Relaxed surfaces of Sc9N8Sb3 (P3m1)

Miller indices refer to the conventional cell with roughly a = 6.4 Å, c = 34.0 Å. A slab's termination, or an adsorbate's site, needn't be the most stable one. Unless it was free, the lattice is the bulk crystal's, which may come from another functional.

A (0001) slab (32 N, 12 Sb and 36 Sc atoms), relaxed in r2SCAN with the first 64 atoms held:
80
Lattice="6.4146 0 0 -3.2073 5.5552 0 0 0 46.6817" pbc="T T F"
Sc 0 0 12.479
Sc 3.207 0 12.479
Sc -1.604 2.778 12.479
Sc 1.604 2.778 12.479
N 0 1.852 13.686
N 3.207 1.852 13.686
N -1.604 4.629 13.686
N 1.604 4.629 13.686
Sc 1.604 0.926 15.038
Sc 4.811 0.926 15.038
Sc 0 3.703 15.038
Sc 3.207 3.704 15.038
N 0 0 16.291
N 3.207 0 16.291
N -1.604 2.778 16.291
N 1.604 2.778 16.291
Sc 0 1.852 17.608
Sc 3.207 1.852 17.608
Sc -1.604 4.629 17.608
Sc 1.604 4.629 17.608
N 1.604 0.926 18.887
N 4.811 0.926 18.887
N 0 3.703 18.887
N 3.207 3.704 18.887
Sc 0 0 20.184
Sc 3.207 0 20.184
Sc -1.604 2.778 20.184
Sc 1.604 2.778 20.184
N 0 1.852 21.481
N 3.207 1.852 21.481
N -1.604 4.629 21.481
N 1.604 4.629 21.481
Sc 1.604 0.926 22.76
Sc 4.811 0.926 22.76
Sc 0 3.703 22.76
Sc 3.207 3.704 22.76
N 0 0 24.078
N 3.207 0 24.078
N -1.604 2.778 24.078
N 1.604 2.778 24.078
Sc 0 1.852 25.331
Sc 3.207 1.852 25.33
Sc -1.604 4.629 25.331
Sc 1.604 4.629 25.331
N 1.604 0.926 26.682
N 4.811 0.926 26.682
N 0 3.703 26.682
N 3.207 3.703 26.682
Sc 0 0 27.89
Sc 3.207 0 27.89
Sc -1.604 2.777 27.89
Sc 1.604 2.777 27.89
N 0 1.851 29.308
N 3.207 1.852 29.309
N -1.604 4.63 29.308
N 1.604 4.63 29.308
Sc 1.603 0.926 30.434
Sc 4.811 0.926 30.434
Sc 0 3.703 30.431
Sc 3.207 3.704 30.434
Sb 0 0 32.929
Sb 3.207 0.001 32.91
Sb 1.604 2.777 32.91
Sb 4.81 2.777 32.91
Sb 0 0 7.461
Sb 3.207 0 7.461
Sb -1.604 2.778 7.461
Sb 1.604 2.778 7.461
Sc 0 1.852 9.935
Sc 3.207 1.852 9.935
Sc -1.604 4.629 9.935
Sc 1.604 4.629 9.935
N 1.604 0.926 11.06
N 4.811 0.926 11.06
N 0 3.703 11.06
N 3.207 3.703 11.06
Sb 3.207 0.213 36.911
Sb 1.788 2.671 36.911
Sb 4.626 2.671 36.911
Sb 3.207 1.852 39.227

A (01-13) slab (96 N, 36 Sb and 108 Sc atoms), relaxed in r2SCAN with the first 150 atoms held:
240
Lattice="6.4146 0 0 -3.2073 39.2182 0 0 0 32.58" pbc="T T F"
Sc 0 33.743 11.733
Sc 3.207 33.743 11.733
N 0 7.476 11.79
N 3.207 7.477 11.789
Sb 0 11.541 11.927
Sb 3.207 11.523 11.934
N -1.604 35.294 12.027
N 1.604 35.294 12.027
Sc 1.603 8.889 12.149
Sc 4.811 8.889 12.149
Sc 0 36.861 12.314
Sc 3.207 36.861 12.314
Sc -1.604 25.617 12.479
Sc 1.604 25.617 12.479
Sb 0 18.82 12.601
N -1.604 38.429 12.601
N 1.604 38.429 12.601
Sb 0 22.982 12.696
Sb 3.207 22.974 12.697
Sb 1.421 16.37 12.845
Sb 4.994 16.37 12.845
N 0 27.028 12.839
N 3.207 27.029 12.839
Sc 0 0.762 12.896
Sc 3.207 0.762 12.896
Sc -1.604 28.706 13.074
Sc 1.604 28.706 13.074
N 1.604 2.348 13.174
N 4.811 2.348 13.174
N 0 30.193 13.399
N 3.207 30.192 13.399
Sc 0 3.876 13.48
Sc 3.207 3.875 13.48
N 1.604 5.493 13.743
N 4.811 5.493 13.743
Sc -1.604 31.81 13.663
Sc 1.604 31.81 13.663
N 0 33.337 13.969
N 3.207 33.337 13.969
Sc 0 6.979 14.068
Sc 3.207 6.979 14.068
Sc -1.604 34.923 14.247
Sc 1.604 34.923 14.247
N 1.603 8.656 14.304
N 4.811 8.656 14.304
Sb 1.603 12.704 14.45
Sb 4.812 12.704 14.45
N 0 36.474 14.542
N 3.207 36.474 14.542
Sc 0 10.069 14.663
Sc 3.207 10.067 14.665
Sc -1.604 38.042 14.829
Sc 1.604 38.042 14.829
Sc 0 26.797 14.993
Sc 3.207 26.796 14.994
N 0 0.391 15.115
N 3.207 0.391 15.115
Sb 0 17.415 15.073
Sb -1.601 24.161 15.206
Sb 1.601 24.161 15.206
Sc 1.604 1.942 15.41
Sc 4.811 1.942 15.41
N -1.604 28.209 15.353
N 1.604 28.209 15.353
Sc 0 29.887 15.589
Sc 3.207 29.886 15.589
N 0 3.528 15.688
N 3.207 3.528 15.688
N -1.604 31.373 15.914
N 1.604 31.373 15.914
Sc 1.604 5.056 15.994
Sc 4.811 5.056 15.994
Sc 0 32.99 16.177
Sc 3.207 32.99 16.177
N 0 6.673 16.258
N 3.207 6.673 16.258
N -1.604 34.517 16.483
N 1.604 34.517 16.483
Sc 1.603 8.16 16.583
Sc 4.811 8.16 16.583
N 0 9.837 16.818
N 3.207 9.837 16.819
Sc 0 36.103 16.761
Sc 3.207 36.103 16.761
Sb 0 13.884 16.963
Sb 3.207 13.902 16.956
N -1.604 37.655 17.056
N 1.604 37.655 17.056
Sc 1.604 11.25 17.178
Sc 4.811 11.25 17.178
Sc 0 0.004 17.343
Sc 3.207 0.004 17.343
Sc -1.604 27.978 17.507
Sc 1.604 27.978 17.507
N 1.604 1.572 17.63
N 4.811 1.572 17.63
Sb 3.207 21.181 17.63
Sb 0 25.334 17.726
Sb 3.207 25.343 17.724
Sc 0 3.123 17.924
Sc 3.207 3.123 17.924
Sb 1.787 18.73 17.874
Sb 4.628 18.73 17.874
N 0 29.389 17.868
N 3.207 29.389 17.868
Sc -1.604 31.067 18.103
Sc 1.604 31.067 18.103
N 1.604 4.709 18.203
N 4.811 4.709 18.203
N 0 32.553 18.428
N 3.207 32.553 18.428
Sc 0 6.236 18.509
Sc 3.207 6.236 18.508
Sc -1.604 34.17 18.692
Sc 1.604 34.17 18.692
N 1.604 7.853 18.772
N 4.811 7.853 18.772
N 0 35.698 18.997
N 3.207 35.698 18.997
Sc 0 9.34 19.097
Sc 3.207 9.34 19.097
N 1.604 11.017 19.332
N 4.81 11.017 19.332
Sc -1.604 37.284 19.276
Sc 1.604 37.284 19.276
Sb 1.604 15.065 19.478
Sb 4.81 15.065 19.478
N 0 38.835 19.57
N 3.207 38.835 19.57
Sc 0 12.427 19.693
Sc 3.207 12.43 19.692
Sc 1.604 1.184 19.857
Sc 4.811 1.184 19.857
Sc 0 29.157 20.022
Sc 3.207 29.158 20.022
N 0 2.752 20.144
N 3.207 2.752 20.144
Sb 3.207 19.776 20.101
Sb -1.606 26.522 20.235
Sb 1.606 26.522 20.235
Sc 1.604 4.303 20.439
Sc 4.811 4.303 20.439
N -1.604 30.57 20.382
N 1.604 30.57 20.382
Sc 0 32.247 20.617
Sc 3.207 32.247 20.617
N 0 5.889 20.717
N 3.207 5.889 20.717
N -1.604 33.734 20.942
N 1.604 33.734 20.942
Sb 3.207 21.37 6.264
Sb 0 21.061 7.079
Sc -1.622 23.633 7.196
Sc 1.622 23.633 7.196
N 0 24.924 7.735
N 3.207 24.927 7.771
Sc -1.603 26.532 8.164
Sc 1.603 26.532 8.164
N 0 27.957 8.446
N 3.207 27.956 8.443
Sc -1.604 29.552 8.771
Sc 1.604 29.552 8.771
N 0 31.042 9.016
N 3.207 31.043 9.016
Sc -1.604 32.616 9.319
Sc 1.604 32.616 9.319
Sb -1.662 21.822 9.648
Sb 1.662 21.822 9.648
N 0 34.151 9.581
N 3.207 34.151 9.581
Sc 0 24.45 9.871
Sc 3.207 24.476 9.891
Sc -1.604 35.71 9.892
Sc 1.604 35.71 9.892
N 0 37.273 10.165
N 3.207 37.273 10.165
N -1.599 25.91 10.285
N 1.599 25.91 10.285
Sc -1.604 38.818 10.467
Sc 1.604 38.818 10.467
Sc 0 27.556 10.609
Sc 3.207 27.56 10.611
N 0 1.185 10.743
N 3.207 1.185 10.743
N -1.604 29.071 10.892
N 1.604 29.071 10.892
Sc 1.604 2.708 11.04
Sc 4.811 2.708 11.04
Sc 0 30.654 11.193
Sc 3.207 30.654 11.193
N 0 4.323 11.313
N 3.207 4.323 11.313
N -1.604 32.191 11.453
N 1.604 32.191 11.453
Sc 1.603 5.808 11.584
Sc 4.811 5.808 11.584
Sc 1.604 7.404 20.978
Sc 4.81 7.404 20.978
Sc 0 35.342 21.154
Sc 3.207 35.342 21.154
N 0 8.987 21.28
N 3.207 8.986 21.284
N -1.604 36.873 21.434
N 1.604 36.873 21.434
Sc 1.607 10.496 21.56
Sc 4.807 10.496 21.56
Sb 0 22.032 21.649
Sc 0 38.45 21.706
Sc 3.207 38.45 21.706
N 0 12.139 21.892
N 3.207 12.154 21.89
N 1.604 0.783 22.008
N 4.811 0.783 22.008
Sb 3.207 16.092 22.006
Sc 0 2.34 22.279
Sc 3.207 2.341 22.28
Sc 1.586 13.589 22.287
Sc 4.829 13.589 22.287
N 1.603 3.906 22.584
N 4.811 3.906 22.584
Sc 0 5.442 22.848
Sc 3.207 5.446 22.849
Sb 0 16.454 23.147
N 1.603 7.014 23.159
N 4.811 7.014 23.159
Sc 0 8.497 23.399
Sc 3.207 8.511 23.406
N 1.604 10.101 23.734
N 4.81 10.101 23.734
Sb -1.414 20.643 23.679
Sb 1.414 20.643 23.679
Sc 0 11.492 23.992
Sc 3.207 11.552 24.02
Sb 0 23.021 24.298
N 1.624 13.141 24.423
N 4.791 13.141 24.423
Sc 3.207 14.556 24.801
Sc 0 14.278 25.142
Sb 1.453 16.809 25.747
Sb 4.962 16.809 25.747
